Relaxed structures: Zn0.4375Cd0.5625Se/Cd0.8125Mg0.1875S0.625Se0.375 on InP(001)

Each layer is strained to the substrate's lattice, and an alloy is one quasirandom cell.

Bulk Cd0.8125Mg0.1875S0.625Se0.375, strained in its (001) plane (13 Cd, 3 Mg, 10 S and 6 Se atoms), relaxed in r2SCAN+rVV10:
32
Lattice="8.3226 0 0 0 8.3226 0 0 0 11.9285" pbc="T T T"
Mg -0.001 4.15 0.607
Cd 8.273 0.008 0.684
Cd 4.229 0.017 0.805
Cd 4.155 4.144 0.75
Se 1.989 4.163 2.224
Se 6.327 4.159 2.217
Se 2.055 0.001 2.281
S 6.285 0.003 2.276
Cd 6.261 2.041 3.784
Cd 6.259 6.284 3.785
Cd 2.066 2.103 3.856
Cd 2.069 6.223 3.858
S 4.184 2.066 5.256
S 8.3 2.123 5.302
S 8.304 6.208 5.311
S 4.182 6.261 5.27
Mg 8.264 4.162 6.648
Cd 0.011 0.008 6.708
Cd 4.207 4.158 6.71
Cd 4.149 0.009 6.764
S 6.322 4.159 8.118
S 6.265 0.003 8.176
S 2.054 0.056 8.221
Se 2.003 4.1 8.164
Cd 6.314 2.099 9.614
Cd 6.324 6.225 9.597
Mg 1.982 2.023 9.673
Cd 2.008 6.279 9.653
Se 4.123 2.06 11.076
Se 4.186 6.259 11.125
S 0.031 2.112 11.152
S 8.305 6.207 11.194

A superlattice of the two layers (34 Cd, 4 Mg, 15 S, 33 Se and 10 Zn atoms), relaxed in r2SCAN:
96
Lattice="8.3226 0 0 0 8.3226 0 0 0 35.6908" pbc="T T T"
Zn 0.025 0.019 0.694
Cd 4.138 0.014 0.655
Zn 0.02 4.139 0.705
Cd 4.153 4.143 0.728
Se 6.368 4.164 2.14
Se 6.343 8.322 2.078
Se 1.983 0.092 2.165
Se 1.964 4.056 2.21
Zn 2.01 2.052 3.64
Cd 6.289 2.056 3.705
Cd 2.031 6.254 3.675
Cd 6.309 6.27 3.704
Se 4.02 2.075 5.053
Se 0.128 1.958 5.213
Se 4.161 6.239 5.212
Se 0.016 6.357 5.364
Cd 0.038 4.11 6.719
Cd 4.095 4.104 6.742
Zn 0.039 0.041 6.753
Cd 4.104 0.05 6.75
Se 6.354 0.124 8.152
Se 1.951 0.003 8.291
Se 6.244 4.046 8.259
Se 2.049 4.162 8.398
Zn 2.017 2.055 9.671
Zn 6.316 2.056 9.659
Zn 2.009 6.271 9.678
Cd 6.315 6.276 9.664
Se 4.164 2.039 10.875
Se 4.045 6.27 11.007
Se 0.005 2.074 11.112
Se 0.12 6.248 11.241
Zn 0.034 0.041 12.533
Zn 0.039 4.12 12.525
Cd 4.096 4.107 12.489
Cd 4.105 0.044 12.573
Se 6.355 0.009 13.927
Se 6.333 4.157 13.881
Se 1.946 0.124 14.074
Se 1.967 4.03 14.052
Cd 6.282 2.1 15.517
Cd 2.023 6.236 15.509
Cd 6.3 6.228 15.491
Zn 2.015 2.077 15.552
Se 4.053 2.065 16.932
Se 4.171 6.264 17.025
Se 0.088 2.132 17.072
Se 8.311 6.199 17.17
Cd 4.195 0.031 18.623
Mg 0.01 4.141 18.637
Cd 4.136 4.137 18.564
Cd 8.284 0.033 18.669
Se 6.266 4.148 20.115
Se 2.091 0.01 20.207
S 6.226 0.017 20.156
Se 2.041 4.163 20.153
Cd 6.237 2.037 21.692
Cd 6.237 6.291 21.666
Cd 2.08 2.105 21.784
Cd 2.082 6.229 21.775
S 4.186 2.067 23.185
S 8.291 2.128 23.192
S 8.29 6.207 23.189
S 4.188 6.265 23.185
Mg 8.263 4.166 24.536
Cd 0.008 0.006 24.594
Cd 4.208 4.165 24.622
Cd 4.151 0.007 24.676
S 6.33 4.162 26.007
S 6.271 0.006 26.071
S 2.049 0.056 26.113
Se 1.996 4.099 26.054
Cd 6.318 2.104 27.503
Cd 6.319 6.226 27.484
Cd 2.019 6.279 27.544
Mg 2.007 2.022 27.555
S 0.048 2.114 29.013
Se 4.134 2.06 28.974
Se 4.191 6.256 29.022
S 8.307 6.207 29.06
Mg 0.004 4.151 30.377
Cd 8.271 0.01 30.468
Cd 4.253 0.013 30.634
Cd 4.169 4.143 30.585
Se 1.966 4.166 31.999
Se 6.37 4.166 32.011
Se 2.045 8.318 32.059
S 6.318 8.314 32.096
Cd 2.011 2.103 33.616
Cd 6.335 2.053 33.576
Cd 2.018 6.22 33.632
Cd 6.344 6.265 33.615
S 4.181 2.1 34.916
S 4.177 6.219 34.954
S 0.002 2.081 35.176
S 0.025 6.239 35.216
